Relaxed surfaces of Sc2BiSe (P63/mmc)

Miller indices refer to the conventional cell with roughly a = 4.0 Å, c = 13.8 Å. A slab's termination, or an adsorbate's site, needn't be the most stable one. Unless it was free, the lattice is the bulk crystal's, which may come from another functional.

A (10-10) slab (6 Bi, 12 Sc and 6 Se atoms), relaxed in r2SCAN:
24
Lattice="4.0304 0 0 0 13.6475 0 0 0 26.5347" pbc="T T F"
Se 2.015 10.236 7.796
Sc 0 8.654 8.86
Sc 0 11.817 8.86
Bi 2.015 0.193 9.499
Bi 2.015 6.631 9.499
Sc 0 1.695 11.028
Sc 0 5.129 11.028
Se 0 10.236 11.052
Se 2.015 3.412 12.117
Sc 2.015 8.58 12.093
Sc 2.015 11.891 12.093
Bi 0 0 13.267
Bi 0 6.824 13.267
Sc 2.015 1.756 14.442
Sc 2.015 5.068 14.442
Se 2.015 10.236 14.417
Se 0 3.412 15.483
Sc 0 8.518 15.507
Sc 0 11.953 15.507
Bi 2.015 7.016 17.035
Bi 2.015 13.455 17.035
Sc 0 1.83 17.674
Sc 0 4.994 17.674
Se 2.015 3.412 18.739

A (10-11) slab (8 Bi, 16 Sc and 8 Se atoms), relaxed in r2SCAN with the first 15 atoms held:
32
Lattice="4.0304 0 0 2.0152 14.0868 0 0 0 29.7134" pbc="T T F"
Se 4.03 0.999 12.119
Bi 4.03 11.492 12.4
Se 2.015 7.898 12.682
Sc 4.03 6.032 13.406
Sc 2.015 12.931 13.969
Bi 2.015 4.016 14.091
Sc 4.03 9.189 14.213
Sc 4.03 2.001 14.777
Se 2.015 0.134 15.5
Bi 2.015 10.627 15.782
Se 4.03 7.034 16.064
Sc 2.015 5.167 16.787
Sc 4.03 12.066 17.351
Bi 4.03 3.152 17.473
Sc 2.015 8.324 17.595
Sc 4.03 11.082 8.563
Bi 2.015 13.061 8.634
Se 4.03 8.617 9.457
Sc 2.015 6.807 10.25
Bi 4.03 4.737 10.394
Sc 4.03 13.783 10.677
Sc 2.015 9.974 10.901
Sc 2.015 2.911 11.511
Sc 2.015 1.2 18.15
Se 2.015 13.443 18.756
Se 2.015 6.123 19.319
Bi 4.03 9.634 19.352
Sc 4.03 4.409 19.971
Sc 2.015 11.386 20.508
Bi 2.015 2.515 21.116
Sc 4.03 0.398 21.266
Se 4.03 12.685 21.914

A (20-21) slab (12 Bi, 24 Sc and 12 Se atoms), relaxed in r2SCAN with the first 22 atoms held:
48
Lattice="4.0304 0 0 2.0152 27.5173 0 0 0 27.6766" pbc="T T F"
Se 2.015 16.184 11.571
Sc 2.015 0.735 11.941
Sc 2.015 21.336 12.23
Bi 4.03 12.652 12.292
Sc 2.015 3.967 12.355
Sc 2.015 24.568 12.643
Se 2.015 9.12 13.014
Bi 4.03 19.42 13.158
Se 4.03 2.204 13.302
Sc 2.015 14.272 13.673
Sc 4.03 7.356 13.961
Bi 4.03 26.189 14.024
Sc 2.015 17.505 14.086
Sc 4.03 10.588 14.374
Se 2.015 22.657 14.745
Bi 2.015 5.44 14.889
Se 4.03 15.741 15.033
Sc 4.03 0.292 15.404
Sc 4.03 20.894 15.692
Sc 4.03 3.525 15.817
Bi 2.015 12.209 15.755
Sc 4.03 24.126 16.106
Se 2.015 23.508 8.153
Bi 2.015 13.714 8.374
Sc 4.03 11.74 8.464
Sc 4.03 21.799 9.009
Bi 2.015 19.725 9.399
Sc 4.03 24.945 9.408
Se 4.03 9.444 9.721
Sc 4.03 14.704 10.293
Bi 2.015 26.859 10.299
Sc 2.015 7.747 10.716
Sc 4.03 18.032 10.715
Sc 2.015 10.988 10.957
Bi 4.03 5.705 11.103
Se 4.03 23.09 11.384
Se 4.03 8.608 16.347
Se 2.015 1.783 16.656
Bi 2.015 19.133 16.936
Sc 4.03 13.924 16.959
Sc 2.015 6.975 17.225
Sc 4.03 17.064 17.371
Bi 2.015 25.548 17.748
Se 2.015 15.343 18.237
Bi 4.03 5.22 18.579
Sc 4.03 27.474 18.647
Sc 2.015 3.13 19.003
Se 4.03 1.42 19.876

A (10-12) slab (8 Bi, 16 Sc and 8 Se atoms), relaxed in r2SCAN:
32
Lattice="4.0304 0 0 0 15.3292 0 0 0 27.9177" pbc="T T F"
Sc 0 9.111 8.324
Bi 0 2.68 8.998
Se 0 6.616 8.962
Bi 2.015 10.9 9.003
Sc 2.015 4.723 9.378
Sc 2.015 0.637 9.76
Se 0 14.157 9.92
Sc 2.015 7.747 10.617
Sc 0 11.628 11.032
Se 2.015 5.316 12.001
Sc 0 3.373 12.172
Bi 0 8.98 12.344
Bi 2.015 1.295 12.488
Sc 0 14.466 12.599
Se 2.015 12.515 12.883
Sc 0 6.337 13.712
Sc 2.015 10.016 14.206
Se 0 3.838 15.035
Sc 2.015 1.887 15.318
Bi 0 15.058 15.43
Bi 2.015 7.373 15.574
Sc 2.015 12.98 15.746
Se 0 11.037 15.916
Sc 2.015 4.725 16.886
Sc 0 8.606 17.301
Se 2.015 2.196 17.998
Sc 0 0.387 18.157
Sc 0 11.63 18.54
Bi 0 5.453 18.915
Bi 2.015 13.673 18.92
Se 2.015 9.737 18.956
Sc 2.015 7.242 19.593
